Relaxed surfaces of Ba3GeO (Pnma)

Miller indices refer to the conventional cell with roughly a = 7.7 Å, b = 10.8 Å, c = 7.6 Å. A slab's termination, or an adsorbate's site, needn't be the most stable one. Unless it was free, the lattice is the bulk crystal's, which may come from another functional.

A (112) slab (48 Ba, 16 Ge and 16 O atoms), relaxed in r2SCAN+rVV10 with the first 34 atoms held:
80
Lattice="13.1168 0 0 -4.3559 14.474 0 0 0 28.9994" pbc="T T F"
Ba 1.571 4.351 12.146
Ge -0.123 7.747 12.071
Ba 5 11.641 12.114
Ba 8.807 0.99 12.334
Ba 6.5 8.07 12.429
O 8.749 6.542 12.716
O 6.571 13.779 12.716
Ba 10.997 5.014 13.002
Ba 8.69 12.094 13.097
Ba 12.498 1.444 13.317
Ba 2.809 8.733 13.285
Ge 4.503 5.337 13.361
Ba 5.276 2.108 13.508
Ge 2.068 12.263 13.549
Ba 10.031 8.595 13.963
O 0 3.898 14.321
O -2.178 11.135 14.321
Ba -1.27 13.675 14.679
Ba 7.84 5.688 15.134
Ge 6.693 10.007 15.092
Ge 8.614 2.459 15.281
Ba 0.619 6.353 15.324
Ba 5.951 13.537 15.356
Ba 0.071 10.176 15.545
Ba 2.119 2.782 15.639
O 4.368 1.254 15.926
O 2.19 8.491 15.926
Ba 2.261 14.2 16.212
Ba 4.31 6.806 16.307
Ba 11.546 3.445 16.496
Ba 3.761 10.63 16.527
Ge 0.123 0.049 16.571
Ba 9.657 11.294 16.718
Ge 10.804 6.975 16.76
O -3.839 14.162 8.537
Ba -2.365 12.311 8.619
Ba 8.305 2.123 8.799
Ba 5.94 9.626 8.907
Ba 0.955 1.943 9.074
Ba -0.068 5.706 9.208
Ge 6.456 6.151 9.183
Ge 4.027 13.226 9.325
O 2.068 4.651 9.64
Ba 2.025 10.658 9.573
Ba 4.512 3.452 9.758
O -0.033 11.94 9.771
Ba 7.245 13.784 9.883
Ba 3.528 6.902 10.214
Ba 9.501 7.315 10.178
Ge 11.109 3.113 10.391
Ge 8.622 10.391 10.501
Ba 1.05 14.073 10.684
O 6.65 2.133 10.869
O 4.359 9.229 11.006
Ba 7.482 4.492 11.653
Ba -0.995 10.918 11.862
Ge 2.432 0.959 12.016
Ba 5.562 3.323 17.087
O 6.483 5.818 17.749
O 4.335 13.05 17.75
Ba 7.492 8.286 17.923
Ba 3.558 0.218 18.206
Ge -0.185 11.424 18.535
Ba 9.411 0.958 18.557
Ge 2.204 4.502 18.554
Ba 1.603 8.303 18.628
Ba 8.575 4.467 18.933
O 10.978 3.282 19.014
Ba 6.564 11.688 19.003
O 8.945 10.599 19.094
Ge 4.566 9.159 19.316
Ba 0.074 1.623 19.433
Ba -2.308 9.024 19.42
Ge 6.422 1.628 19.633
Ba -0.849 5.233 19.689
Ba 2.687 12.511 19.802
Ba 4.981 6.039 19.942
O 2.153 0.513 20.39
Ba -2.779 12.564 20.448
Ba 3.594 2.293 21.186

A (213) slab (60 Ba, 20 Ge and 20 O atoms), relaxed in r2SCAN+rVV10 with the first 40 atoms held:
100
Lattice="15.1153 0 0 -3.754 19.666 0 0 0 25.929" pbc="T T F"
Ba 5.319 4.6 11.008
O -0.069 2.961 11.1
O 7.489 2.961 11.1
Ba 9.659 1.323 11.191
Ge 3.792 10.847 11.431
Ba 7.532 11.493 11.462
Ba 0.477 11.01 11.607
Ge 11.126 11.147 11.672
Ba 2.103 1.515 11.878
Ba 5.922 0.91 12.001
Ba 13.368 1.061 12.122
Ba 5.39 17.254 12.128
O -0.056 18.99 12.125
O 7.502 18.99 12.125
Ba -2.279 17.405 12.249
Ba 1.54 16.8 12.372
Ge 7.632 7.167 12.578
Ba 3.166 7.304 12.643
Ba 11.227 6.821 12.788
Ge -0.149 7.468 12.819
Ba 9.099 16.992 13.059
Ba -1.676 13.715 13.242
O 3.711 15.353 13.15
O 11.269 15.353 13.15
Ge 11.326 3.572 13.482
Ba -0.05 4.219 13.512
Ba 8.011 3.736 13.658
Ge 3.545 3.873 13.723
Ba 5.883 13.906 13.928
Ba 9.702 13.302 14.051
Ba 12.924 9.979 14.178
O -0.079 11.716 14.175
O 7.478 11.716 14.175
Ba 2.032 13.453 14.172
Ba 5.254 10.131 14.3
Ba 9.074 9.526 14.423
Ge -3.703 19.559 14.628
Ba 10.7 0.03 14.693
Ba -0.109 19.213 14.838
Ge 7.385 0.194 14.869
Ba -2.606 15.743 7.812
Ba 4.594 15.921 7.841
Ba 9.066 12.494 8.129
Ba 1.408 12.648 8.11
O 3.568 13.739 8.246
O 11.174 13.778 8.343
Ba 7.011 1.755 8.534
Ba 5.339 11.884 8.48
Ba -0.079 1.551 8.631
Ge 11.568 2.163 8.916
Ba -2.195 12.016 9.043
Ba 2.016 8.678 9.126
Ge 3.778 2.247 9.17
O 7.502 10.403 9.193
O -0.024 10.261 9.261
Ba 7.968 18.372 9.412
Ba 0.065 18.604 9.414
Ge 11.239 18.172 9.663
Ge 3.514 18.389 9.79
Ba 1.887 4.8 9.901
Ba 9.512 8.754 9.891
Ba 5.747 8.335 10.008
Ba 13.354 8.321 9.97
Ba 9.41 4.822 10.07
Ge 7.035 14.613 10.109
O 3.569 6.773 10.218
O 11.231 6.705 10.27
Ge -0.304 14.584 10.252
Ba 13.055 4.522 10.408
Ba 10.524 14.718 10.67
Ba 3.542 14.127 10.838
Ba 1.556 9.741 14.897
Ba 5.673 6.472 15.416
O 11.174 8.04 15.424
O 3.636 8.091 15.47
Ge 0.154 16.003 15.535
Ge 7.439 16.204 15.631
Ba 3.876 16.384 15.742
Ba 11.852 15.952 15.799
Ba 13.23 6.52 15.909
O -0.009 4.337 16.075
Ba 5.474 2.669 16.229
Ba 13.001 2.714 16.238
O 7.69 4.179 16.184
Ge 3.977 12.347 16.325
Ge 11.517 12.378 16.279
Ba 1.739 6.243 16.371
Ba 1.633 2.216 16.47
Ba 9.232 6.229 16.484
Ba 7.433 12.211 16.893
Ba -0.368 12.398 16.857
O 11.371 0.915 17
O 3.804 0.865 17.087
Ba 9.117 2.191 17.143
Ge 7.32 8.836 17.108
Ge -0.286 8.9 17.287
Ba 8.89 18.574 17.472
Ba 11.309 9.496 17.643
Ba 4.01 9.4 17.772
Ba 0.951 18.598 18.017

A (211) slab (48 Ba, 16 Ge and 16 O atoms), relaxed in r2SCAN+rVV10 with the first 30 atoms held:
80
Lattice="13.0773 0 0 4.4484 14.4459 0 0 0 28.7274" pbc="T T F"
O 13.144 3.874 12.154
O 15.368 11.097 12.154
Ba 0.959 1.327 12.517
Ba 2.573 4.859 12.63
Ba 9.43 8.903 12.735
Ge 8.754 5.351 12.803
Ba 4.797 11.965 12.821
Ba 7.498 1.064 12.942
Ba 2.892 8.641 13.16
Ge 10.978 12.34 13.182
O 4.448 6.491 13.768
O 6.673 13.714 13.768
Ge 10.996 0.642 14.353
Ba 6.005 4.341 14.375
Ba 14.476 11.918 14.593
Ba 4.1 1.017 14.714
Ge 13.22 7.631 14.732
Ba 12.544 4.079 14.8
Ba 6.324 8.123 14.905
Ba 7.938 11.655 15.018
O 6.606 1.885 15.381
O 8.83 9.108 15.381
Ba 9.722 6.561 15.743
Ba 11.335 10.093 15.857
Ba 9.111 2.753 16.047
Ge 4.439 10.585 16.029
Ba 5.116 14.138 15.961
Ba 3.183 6.299 16.169
Ge 2.215 3.128 16.409
Ba 11.654 13.875 16.387
Ba 4.446 5.835 8.023
Ba 10.542 1.309 8.124
Ba 12.586 8.014 8.35
Ba 6.504 12.093 8.503
Ba 3.392 1.108 8.658
Ge 13.149 11.521 8.729
Ge 10.813 4.593 8.797
O 8.689 13.23 9.059
O 6.462 5.85 9.214
Ba 11.394 14.165 9.23
Ba 8.776 7.007 9.371
Ba 13.786 3.811 9.51
Ba 9.987 10.82 9.481
Ba 16.131 10.306 9.612
Ge 0.225 0.08 9.655
Ba 7.385 3.58 9.9
Ge 15.237 7.118 10.117
O 8.882 1.164 10.234
O 10.948 8.54 10.405
Ge 6.782 10.006 11.067
Ba 14.742 13.477 11.09
Ba 5.679 6.864 11.415
Ge 4.537 2.368 11.494
Ba 10.649 2.861 11.636
Ba 12.04 6.342 11.703
Ba 12.902 10.094 11.652
Ba 8.229 13.356 11.664
O 10.908 4.425 17.165
O 13.151 11.714 17.195
Ge 6.641 5.921 17.469
Ba 5.775 2.766 17.732
Ba 14.563 9.311 17.655
Ba 13.017 6.008 17.969
Ge 8.873 13.009 17.959
Ba 8.204 9.299 18.157
Ba 15.101 13.299 18.189
O 17.474 14.411 18.419
Ba 11.98 2.261 18.495
O 2.444 6.919 18.481
Ge 11.24 8.391 18.788
Ba 2.47 0.955 18.965
Ge 8.679 1.37 19.033
Ba 5.656 11.893 19.041
Ba 9.315 5.065 19.209
Ba 4.838 7.942 19.395
Ba 11.646 11.528 19.354
Ba 3.208 4.633 19.593
O 6.284 9.727 19.666
O 4.368 2.394 19.906
Ba 5.973 0.855 20.797

A (213) slab (60 Ba, 20 Ge and 20 O atoms), relaxed in r2SCAN+rVV10 with the first 36 atoms held:
100
Lattice="15.1153 0 0 -3.754 19.666 0 0 0 26.1793" pbc="T T F"
Ge 3.792 10.847 11.431
Ba 7.532 11.493 11.462
Ba 0.477 11.01 11.607
Ge 11.126 11.147 11.672
Ba 2.103 1.515 11.878
Ba 5.922 0.91 12.001
Ba 13.368 1.061 12.122
Ba 5.39 17.254 12.128
O -0.056 18.99 12.125
O 7.502 18.99 12.125
Ba -2.279 17.405 12.249
Ba 1.54 16.8 12.372
Ge 7.632 7.167 12.578
Ba 3.166 7.304 12.643
Ba 11.227 6.821 12.788
Ge -0.149 7.468 12.819
Ba 9.099 16.992 13.059
Ba -1.676 13.715 13.242
O 3.711 15.353 13.15
O 11.269 15.353 13.15
Ge 11.326 3.572 13.482
Ba -0.05 4.219 13.512
Ba 8.011 3.736 13.658
Ge 3.545 3.873 13.723
Ba 5.883 13.906 13.928
Ba 9.702 13.302 14.051
Ba 12.924 9.979 14.178
O -0.079 11.716 14.175
O 7.478 11.716 14.175
Ba 2.032 13.453 14.172
Ba 5.254 10.131 14.3
Ba 9.074 9.526 14.423
Ge -3.703 19.559 14.628
Ba 10.7 0.03 14.693
Ba -0.109 19.213 14.838
Ge 7.385 0.194 14.869
Ba 4.782 15.996 7.949
Ba 1.739 12.637 8.165
O 3.875 13.753 8.235
Ba 5.891 12.068 8.402
Ba 7.148 1.67 8.514
Ba -0.118 1.569 8.628
Ge 11.455 2.169 8.992
Ba -1.982 11.981 9.066
Ge 3.87 2.191 9.192
Ba 1.984 8.648 9.209
O -0.166 10.299 9.255
O 7.289 10.111 9.367
Ba -0.039 18.525 9.38
Ba 7.928 18.43 9.474
Ba 1.924 4.735 9.822
Ba 9.48 8.837 9.83
Ge 3.449 18.326 9.845
Ba 9.446 4.801 9.973
Ba 13.306 8.289 10.018
Ge 11.093 18.368 9.985
Ba 5.693 8.333 10.052
O 3.444 6.777 10.196
O 11.236 6.712 10.265
Ba 13.066 4.512 10.396
Ba 10.592 14.872 10.437
Ge -0.02 14.357 10.484
Ge 7.119 14.797 10.467
O 7.538 2.933 10.833
O 0.012 2.989 10.87
Ba 5.481 4.57 10.912
Ba 3.649 14.102 10.853
Ba 9.62 1.3 11.377
Ba 1.545 9.765 14.899
Ba 5.667 6.48 15.377
O 11.176 8.092 15.425
O 3.617 8.113 15.481
Ba 11.906 16.028 15.613
Ba 3.948 16.199 15.761
Ba 13.231 6.561 15.906
Ge 7.692 15.947 15.87
Ge 0.271 16.175 15.923
O 0.041 4.382 16.029
O 7.598 4.224 16.098
Ba 1.707 2.364 16.343
Ba 5.47 2.752 16.265
Ba 13.005 2.758 16.285
Ge 3.945 12.34 16.323
Ba 1.733 6.319 16.397
Ba 9.211 6.261 16.436
Ge 11.419 12.563 16.556
O 11.342 1.04 16.896
Ba 7.301 12.109 16.858
Ba -0.379 12.416 16.932
Ge 7.306 8.809 17.116
O 3.739 0.596 17.176
Ba 9.189 2.263 17.16
Ge -0.313 8.95 17.294
Ba 9.194 18.582 17.343
Ba 11.288 9.528 17.675
Ba 1.877 18.844 17.684
Ba 3.986 9.401 17.777
O 11.141 16.95 17.973
Ba -1.903 18.269 18.068
Ba 9.915 14.893 18.382

A (301) slab (60 Ba, 20 Ge and 20 O atoms), relaxed in r2SCAN+rVV10 with the first 40 atoms held:
100
Lattice="10.7049 0 0 0 23.7749 0 0 0 28.8526" pbc="T T F"
Ba 0.406 11.694 12.184
Ba 4.946 11.694 12.184
Ge 2.676 5.912 12.267
Ge 2.676 17.94 12.314
Ge 8.029 5.91 12.737
Ge 8.029 17.657 12.69
Ba 5.759 0.128 12.82
Ba 10.299 0.128 12.82
Ba 8.029 20.874 13.419
Ba 0.406 3.847 13.543
Ba 4.946 3.847 13.543
Ba 2.676 8.915 13.631
O 0 9.471 13.699
O 5.352 9.471 13.699
O 0 21.358 13.699
O 5.352 21.358 13.699
Ba 8.029 10.026 13.768
Ba 5.759 15.094 13.855
Ba 10.299 15.094 13.855
Ba 2.676 21.842 13.98
Ba 0.406 18.813 14.579
Ba 4.946 18.813 14.579
Ge 2.676 1.284 14.709
Ge 2.676 13.031 14.662
Ge 8.029 1.002 15.084
Ge 8.029 13.029 15.132
Ba 5.759 7.248 15.215
Ba 10.299 7.248 15.215
Ba 8.029 4.219 15.813
Ba 0.406 10.967 15.938
Ba 4.946 10.967 15.938
Ba 2.676 16.035 16.026
O 0 4.703 16.094
O 5.352 4.703 16.094
O 0 16.59 16.094
O 5.352 16.59 16.094
Ba 8.029 17.145 16.163
Ba 5.759 22.213 16.25
Ba 10.299 22.213 16.25
Ba 2.676 5.187 16.375
Ge 8.029 3.455 8.361
Ba 8.029 6.821 8.414
Ba 5.446 9.829 8.367
Ba 10.611 9.829 8.367
Ba 5.754 0.796 9.042
Ba 10.303 0.796 9.042
O 5.448 7.383 8.992
O 10.61 7.383 8.992
Ba 2.676 7.253 9.212
Ba 0.04 4.596 9.68
Ba 5.312 4.596 9.68
Ge 2.676 10.286 10.25
Ge 8.029 10.409 10.369
Ge 2.676 22.83 10.493
Ba 5.619 16.747 10.554
Ba 10.438 16.747 10.554
Ge 8.029 22.791 10.629
Ba 8.029 13.678 10.927
Ba 0.361 20.685 11.073
Ba 4.991 20.685 11.073
O 5.358 2.421 11.191
O 10.699 2.421 11.191
Ba 2.676 2.041 11.397
O 5.429 14.426 11.38
O 10.628 14.426 11.38
Ba 8.029 2.771 11.546
Ba 5.732 7.932 11.531
Ba 10.326 7.932 11.531
Ba 2.676 14.538 11.502
Ba 0.327 2.131 16.869
Ba 5.026 2.131 16.869
Ge 2.676 20.165 16.912
Ge 8.029 20.134 17.13
Ge 2.676 8.387 17.308
Ge 8.029 8.236 17.591
Ba 5.566 14.42 17.801
Ba 10.491 14.42 17.801
Ba 8.029 11.562 18.12
O 0.056 11.888 18.312
O 5.297 11.888 18.312
Ba 0.44 18.276 18.385
Ba 4.912 18.276 18.385
Ba 2.676 23.179 18.439
Ba 8.029 0.065 18.521
O 0.087 0.201 18.572
O 5.265 0.201 18.572
Ba 5.616 5.419 18.672
Ba 10.441 5.419 18.672
Ba 2.676 12.292 18.944
Ge 2.676 15.605 19.11
Ge 2.676 3.427 19.324
Ba 0.142 9.222 19.359
Ba 5.21 9.222 19.359
Ge 8.029 3.295 19.546
Ba 0.135 1.691 20.577
Ba 5.218 1.691 20.577
O 0.002 7.072 20.572
O 5.351 7.072 20.572
Ba 2.676 6.474 20.827
Ba 8.029 6.73 20.989

A (302) slab (60 Ba, 20 Ge and 20 O atoms), relaxed in r2SCAN+rVV10 with the first 40 atoms held:
100
Lattice="10.7049 0 0 0 27.1591 0 0 0 27.3998" pbc="T T F"
Ge 2.676 9.534 11.806
Ba 5.759 25.615 11.774
Ba 10.299 25.615 11.774
O 0 22.928 11.949
O 5.352 22.928 11.949
Ge 8.029 9.163 12.093
Ba 0.406 20.241 12.124
Ba 4.946 20.241 12.124
Ba 2.676 23.32 12.348
Ba 5.759 6.382 12.539
Ba 10.299 6.382 12.539
Ge 2.676 4.18 12.771
Ba 2.676 17.179 12.784
O 0 17.696 12.997
O 5.352 17.696 12.997
Ge 8.029 4.054 13.224
Ba 8.029 18.214 13.211
Ba 0.406 1.851 13.456
Ba 4.946 1.851 13.456
Ba 8.029 12.072 13.647
Ba 5.759 15.151 13.871
Ba 10.299 15.151 13.871
Ge 2.676 26.23 13.902
O 0 12.464 14.046
O 5.352 12.464 14.046
Ba 0.406 9.778 14.221
Ba 4.946 9.778 14.221
Ge 8.029 25.858 14.189
Ba 2.676 12.857 14.445
Ba 5.759 23.078 14.635
Ba 10.299 23.078 14.635
Ba 2.676 6.715 14.881
Ge 2.676 20.875 14.868
O 0 7.233 15.094
O 5.352 7.233 15.094
Ba 8.029 7.75 15.307
Ge 8.029 20.749 15.32
Ba 0.406 18.547 15.552
Ba 4.946 18.547 15.552
Ba 8.029 1.609 15.743
Ge 8.029 2.784 8.329
Ba 5.745 27.14 8.302
Ba 10.313 27.14 8.302
Ba 8.029 5.918 9.158
Ba 0.274 22.632 9.242
Ba 5.078 22.632 9.242
Ge 2.676 25.024 9.353
Ge 8.029 25.053 9.419
Ba 5.595 8.861 9.806
Ba 10.463 8.861 9.806
Ba 0.107 3.545 9.905
Ba 5.246 3.545 9.905
O 5.435 6.4 9.955
O 10.622 6.4 9.955
Ge 2.676 19.799 10.044
Ba 2.676 6.45 10.289
Ba 5.649 17 10.354
Ba 10.409 17 10.354
Ge 8.029 19.691 10.361
O 0.005 1.038 10.744
O 5.348 1.038 10.744
Ba 2.676 0.624 10.849
Ba 8.029 1.331 11.188
Ba 0.286 12.5 11.33
Ba 5.066 12.5 11.33
Ge 2.676 14.506 11.4
Ge 8.029 14.732 11.509
Ba 8.029 22.59 11.706
O 0.067 1.976 15.984
O 5.285 1.976 15.984
Ba 5.574 4.624 16.068
Ba 10.484 4.624 16.068
Ba 0.295 26.494 16.298
Ba 5.057 26.494 16.298
Ge 2.676 15.808 16.458
Ge 8.029 15.494 16.57
Ba 5.622 12.465 16.746
Ba 10.436 12.465 16.746
Ba 2.676 2.333 16.826
Ge 2.676 10.377 16.809
Ba 2.676 23.582 16.821
O 5.388 23.871 17.023
O 10.67 23.871 17.023
Ge 8.029 10.3 17.153
Ba 8.029 24.248 17.362
Ge 2.676 5.431 17.712
Ba 0.432 8.161 17.748
Ba 4.921 8.161 17.748
Ba 8.029 18.56 17.868
O 0.067 18.919 18.087
O 5.285 18.919 18.087
Ba 5.563 21.419 18.184
Ba 10.494 21.419 18.184
Ba 0.032 15.898 18.547
Ba 5.32 15.898 18.547
Ba 2.676 18.774 18.497
O 0.01 13.518 19.04
O 5.343 13.518 19.04
Ba 2.676 12.92 19.084
Ba 8.029 13.012 19.383

A (101) slab (48 Ba, 16 Ge and 16 O atoms), relaxed in r2SCAN+rVV10 with the first 28 atoms held:
80
Lattice="10.6714 0 0 0 21.4097 0 0 0 26.4709" pbc="T T F"
Ge 2.336 2.676 11.14
Ge 2.336 13.381 11.14
Ge 7.776 2.676 11.245
Ge 7.776 13.381 11.245
Ba 4.884 2.676 13.235
Ba 4.884 13.381 13.235
Ba 2.521 5.759 13.347
Ba 2.521 10.299 13.347
Ba 2.521 16.463 13.347
Ba 2.521 21.004 13.347
Ba 10.06 8.029 13.393
Ba 10.06 18.733 13.393
O 5.19 0 13.704
O 10.526 0 13.704
O 5.19 5.352 13.704
O 10.526 5.352 13.704
O 5.19 10.705 13.704
O 10.526 10.705 13.704
O 5.19 16.057 13.704
O 10.526 16.057 13.704
Ba 0.32 2.676 14.014
Ba 0.32 13.381 14.014
Ba 7.859 0.406 14.06
Ba 7.859 4.946 14.06
Ba 7.859 11.111 14.06
Ba 7.859 15.651 14.06
Ba 5.496 8.029 14.172
Ba 5.496 18.733 14.172
Ba 10.633 13.381 7.808
Ba 7.899 10.612 8.097
Ba 7.899 16.15 8.097
Ba 8.176 0.15 8.151
Ba 8.176 5.202 8.151
Ba 5.177 7.834 8.166
Ba 5.177 18.928 8.166
O 10.524 10.911 8.513
O 10.524 15.851 8.513
O 5.358 0.044 8.585
O 5.358 5.308 8.585
O 10.609 5.606 8.59
Ba 0.085 8.124 8.622
O 5.331 10.72 8.645
O 5.331 16.042 8.645
Ba 0.085 18.638 8.622
O 10.609 21.156 8.59
Ba 2.388 0.316 8.653
Ba 2.388 5.036 8.653
Ba 2.679 10.862 8.779
Ba 2.679 15.9 8.779
Ba 5.414 13.381 8.894
Ba 5.324 2.676 8.955
Ge 7.983 7.986 10.391
Ge 7.983 18.776 10.391
Ge 2.783 7.983 10.603
Ge 2.783 18.779 10.603
Ba 10.279 0.458 11.066
Ba 10.279 4.894 11.066
Ba 5.609 5.751 11.107
Ba 5.654 10.242 11.146
Ba 10.232 11.159 11.068
Ba 10.232 15.603 11.068
Ba 5.654 16.52 11.146
Ba 5.609 21.012 11.107
Ge 2.569 8.083 15.75
Ge 2.569 18.679 15.75
Ge 8.129 8.128 15.906
Ge 2.744 13.381 15.897
Ge 8.129 18.635 15.906
Ge 7.928 13.381 16.175
Ge 7.496 2.676 16.261
Ba 0.201 6.012 16.398
Ba 0.082 10.526 16.441
Ba 4.934 11 16.449
Ba 4.934 15.762 16.449
Ba 0.082 16.236 16.441
Ba 0.201 20.75 16.398
Ba 4.803 0.368 16.538
Ge 2.257 2.676 16.474
Ba 4.803 4.985 16.538
Ba 9.966 2.676 18.151

A (311) slab (60 Ba, 20 Ge and 20 O atoms), relaxed in r2SCAN+rVV10 with the first 38 atoms held:
100
Lattice="13.0773 0 0 0.134 19.9428 0 0 0 28.0334" pbc="T T F"
Ba 1.399 13.982 12.112
Ba 7.498 3.005 12.239
O 4.448 8.493 12.175
O 11.054 18.465 12.175
Ba 7.938 13.792 12.574
Ba 0.482 19.429 12.692
Ge 0.143 9.774 12.943
Ba 6.324 10.288 13.034
Ge 6.664 19.858 12.989
Ba 6.005 6.47 13.122
Ba 5.116 16.394 13.103
O 2.224 1.366 13.344
O 8.83 11.337 13.344
Ba 12.544 6.28 13.585
Ba 11.654 16.204 13.565
Ge 10.996 2.816 13.699
Ba 11.335 12.386 13.654
Ge 4.439 12.899 13.745
Ba 4.1 3.245 13.995
Ba 9.722 8.882 14.113
Ba 10.162 19.669 14.449
O 6.606 4.209 14.512
O 0.134 14.181 14.512
Ba 3.183 8.692 14.576
Ba 3.623 19.479 14.911
Ba 9.111 5.173 15.03
Ge 2.215 5.602 15.326
Ge 8.906 15.462 15.28
Ba 0.667 2.139 15.44
Ba 2.01 15.975 15.371
Ba 1.691 12.157 15.459
O 10.987 7.053 15.681
O 4.515 17.024 15.681
Ba 7.206 1.949 15.902
Ba 8.229 11.967 15.922
Ge 6.682 8.503 16.036
Ba 7.021 18.073 15.991
Ge 0.125 18.587 16.082
Ba 3.088 2.494 8.187
Ba 2.407 18.732 8.37
Ba 6.865 1.101 8.679
Ge 8.749 18.276 8.746
O 4.289 0.279 8.756
Ba 7.395 4.862 9.047
Ba 12.932 12.303 8.993
Ba 8.215 14.834 8.981
O 11.59 10.362 9.251
Ge 0.391 1.026 9.525
Ba 5.725 17.769 9.73
O 8.57 2.877 9.845
Ba 11.876 17.342 9.832
Ba 5.913 8.449 9.863
Ge 6.394 11.583 9.938
Ba 4.347 13.982 10.028
Ba 12.067 8.219 10.13
O 2.156 12.711 10.116
Ba 10.246 0.753 10.49
Ba 10.878 4.456 10.628
Ba 9.559 10.876 10.587
Ge 4.574 4.12 10.668
Ge 10.88 14.306 10.846
O 6.665 15.708 10.942
O 0.074 5.655 11.194
Ba 2.977 10.653 11.223
Ba 3.757 0.647 11.321
Ba 2.483 6.625 11.278
Ge 8.786 7.048 11.293
Ge 2.484 17.135 11.333
Ba 0.976 3.212 11.792
Ba 8.633 17.423 11.877
Ba 13.002 8.725 16.177
Ba 5.639 14.696 16.404
Ba 5.819 5.454 16.684
Ba 11.949 14.272 16.807
O 2.365 9.903 17.077
O 8.779 19.925 17.098
Ge 11.132 11.125 17.189
Ba 4.864 11.084 17.31
Ba 12.06 5.056 17.404
Ge 4.358 1.194 17.673
Ba 9.377 7.996 17.838
Ba 10.552 1.67 17.879
O 0.023 2.648 17.899
Ba 10.253 17.592 17.852
O 6.521 12.909 18.089
Ge 8.754 4.367 18.184
Ba 3.86 17.564 18.239
Ba 2.569 3.876 18.25
Ba 3.417 7.642 18.311
Ge 2.406 14.076 18.268
Ba 1.002 0.48 18.719
O 4.463 5.412 18.93
Ba 8.893 14.143 18.901
O 11.15 15.462 18.937
Ba 0.998 11.081 18.96
Ge 6.854 16.724 19.09
Ba 7.26 19.926 19.269
Ba 5.219 13.937 19.993
Ba 0.11 15.794 20.044
Ba 6.128 4.137 20.086

A (203) slab (60 Ba, 20 Ge and 20 O atoms), relaxed in r2SCAN+rVV10 with the first 32 atoms held:
100
Lattice="10.7049 0 0 0 27.2544 0 0 0 26.2454" pbc="T T F"
Ba 8.029 16.093 11.429
Ba 0.406 5.035 11.63
Ba 4.946 5.035 11.63
Ba 8.029 20.721 11.559
Ge 2.676 7.448 11.894
O 0 20.93 12.078
O 5.352 20.93 12.078
Ge 8.029 7.157 12.263
Ba 5.759 9.57 12.526
Ba 10.299 9.57 12.526
Ba 2.676 21.139 12.597
Ba 2.676 25.767 12.727
Ba 5.759 23.477 12.95
Ba 10.299 23.477 12.95
Ge 2.676 12.762 13.062
O 0 26.162 13.123
O 5.352 26.162 13.123
Ge 8.029 12.308 13.184
Ba 0.406 1.593 13.295
Ba 4.946 1.593 13.295
Ba 8.029 26.558 13.518
Ba 8.029 3.932 13.648
Ba 0.406 15.5 13.719
Ba 4.946 15.5 13.719
Ge 2.676 17.913 13.983
O 0 4.14 14.167
O 5.352 4.14 14.167
Ge 8.029 17.622 14.352
Ba 5.759 20.035 14.615
Ba 10.299 20.035 14.615
Ba 2.676 4.349 14.686
Ba 2.676 8.977 14.816
Ba 2.849 26.663 8.174
O 5.024 0.048 8.333
Ba 5.807 16.445 8.316
Ba 10.249 16.438 8.314
Ba 5.592 2.33 8.634
Ba 2.785 5.074 8.645
Ba 10.51 2.808 8.671
Ge 8.034 13.927 8.69
O 10.696 5.269 9.108
O 5.283 5.41 9.132
Ba 0.176 7.964 9.144
Ba 5.138 8.059 9.09
Ba 8.045 10.723 9.275
Ge 8.032 18.619 9.282
Ge 2.699 18.781 9.318
Ba 7.929 5.418 9.449
Ba 5.011 21.636 9.409
Ba 0.28 21.684 9.413
O 10.639 10.323 10.121
O 5.418 10.364 10.131
Ge 2.656 23.942 10.192
Ba 5.935 26.152 10.308
Ge 2.566 2.276 10.522
Ba 2.655 10.647 10.456
Ba 10.255 26.225 10.458
Ba 2.68 15.652 10.628
Ge 8.149 23.773 10.552
Ge 8.144 2.076 10.838
Ba 5.661 13.077 10.81
Ba 10.396 13.09 10.817
O 0.048 15.769 10.91
O 5.307 15.77 10.91
Ba 0.291 18.411 11.386
Ba 5.08 18.399 11.409
Ba 10.433 6.671 14.837
Ba 5.643 6.659 14.859
O 5.4 9.301 15.335
O 10.659 9.3 15.335
Ba 0.309 11.993 15.436
Ba 5.043 11.98 15.429
Ge 2.792 22.994 15.407
Ba 8.032 9.418 15.618
Ge 2.796 1.297 15.693
Ge 7.918 22.794 15.723
Ba 8.007 14.423 15.79
Ba 4.903 26.1 15.787
Ba 0.582 26.172 15.937
Ge 8.008 1.128 16.054
O 0.066 14.706 16.114
O 5.287 14.747 16.124
Ba 5.633 3.386 16.832
Ba 10.364 3.434 16.836
Ba 2.577 19.652 16.796
Ge 8.051 6.289 16.927
Ge 2.679 6.451 16.963
Ba 2.692 14.347 16.971
Ba 5.528 17.106 17.102
O 10.636 19.66 17.113
O 5.344 19.801 17.138
Ba 10.49 17.011 17.155
Ge 2.682 11.143 17.556
Ba 8.138 19.996 17.6
Ba 5.157 22.263 17.574
Ba 0.239 22.74 17.612
Ba 0.455 8.625 17.929
Ba 4.896 8.632 17.932
O 10.376 25.022 17.912
Ba 8.202 25.661 18.071
